Relaxed structures: Si0.09375Ge0.90625/Si on Si0.5Ge0.5(001)

Each layer is strained to the substrate's lattice, and an alloy is one quasirandom cell.

A superlattice of the two layers (Ge42Si54), relaxed in r2SCAN:
96
Lattice="7.8362 0 0 0 7.8362 0 0 0 33.1262" pbc="T T T"
Si 0.021 0.005 0.716
Ge 3.896 0.005 0.715
Ge 3.923 3.913 0.689
Ge 7.832 3.913 0.691
Si 1.933 0.002 2.093
Ge 5.904 0.027 2.117
Ge 1.959 3.918 2.116
Ge 5.877 3.89 2.14
Ge 1.955 1.927 3.514
Si 5.88 1.953 3.537
Ge 1.955 5.91 3.513
Ge 5.88 5.882 3.538
Ge 3.941 1.952 4.935
Ge 7.812 1.955 4.94
Ge 0.004 5.881 4.964
Ge 3.913 5.884 4.96
Ge 3.922 0.005 6.392
Ge 7.832 0.005 6.391
Ge 0 3.913 6.386
Ge 3.918 3.913 6.388
Ge 1.959 0.005 7.821
Ge 5.878 0 7.826
Ge 1.954 3.913 7.827
Ge 5.882 3.918 7.834
Ge 1.954 1.955 9.262
Ge 5.883 1.95 9.267
Ge 1.954 5.881 9.26
Ge 5.883 5.886 9.267
Ge 0.004 1.927 10.713
Ge 3.915 1.954 10.687
Ge 0 5.909 10.718
Ge 3.919 5.882 10.692
Si 0.021 0.004 12.136
Ge 3.895 0.003 12.137
Ge 3.923 3.914 12.114
Ge 7.832 3.915 12.115
Si 1.932 0.001 13.512
Ge 5.905 0.027 13.534
Ge 1.959 3.918 13.536
Ge 5.878 3.89 13.56
Ge 1.954 1.927 14.931
Ge 1.954 5.91 14.931
Si 5.881 1.952 14.955
Ge 5.881 5.883 14.955
Ge 3.94 1.947 16.353
Ge 7.813 1.954 16.363
Ge 0.004 5.882 16.388
Ge 3.913 5.889 16.379
Si 3.916 3.913 17.74
Si 3.922 0.005 17.76
Si 7.832 0.005 17.762
Si 0.001 3.913 17.751
Si 1.959 0.006 19.084
Si 5.876 0.001 19.092
Si 1.961 3.912 19.078
Si 5.874 3.918 19.077
Si 1.96 1.96 20.426
Si 5.876 1.962 20.423
Si 1.96 5.876 20.415
Si 5.876 5.874 20.422
Si -0.001 1.96 21.761
Si 3.918 1.96 21.762
Si 0.001 5.876 21.757
Si 3.916 5.876 21.758
Si 0 -0.001 23.096
Si 3.918 -0.001 23.097
Si 0 3.919 23.098
Si 3.917 3.919 23.098
Si 1.959 0 24.436
Si 5.877 -0.001 24.435
Si 1.959 3.918 24.436
Si 5.877 3.919 24.435
Si 1.96 1.96 25.774
Si 5.877 1.959 25.773
Si 1.96 5.876 25.774
Si 5.877 5.877 25.773
Si 0 1.96 27.111
Si 3.918 1.961 27.113
Si 0 5.876 27.11
Si 3.919 5.875 27.112
Si 0.001 -0.001 28.445
Si 3.918 7.835 28.447
Si 3.92 3.919 28.457
Si 7.835 3.919 28.451
Si 5.878 -0.001 29.781
Si 1.956 3.92 29.791
Si 5.881 3.918 29.798
Si 1.959 7.834 29.783
Si 5.882 1.949 31.128
Si 1.955 1.955 31.12
Si 1.955 5.881 31.131
Si 5.882 5.887 31.13
Si 3.915 1.953 32.443
Si 0.005 1.931 32.465
Si 3.92 5.883 32.453
Si 7.835 5.905 32.474
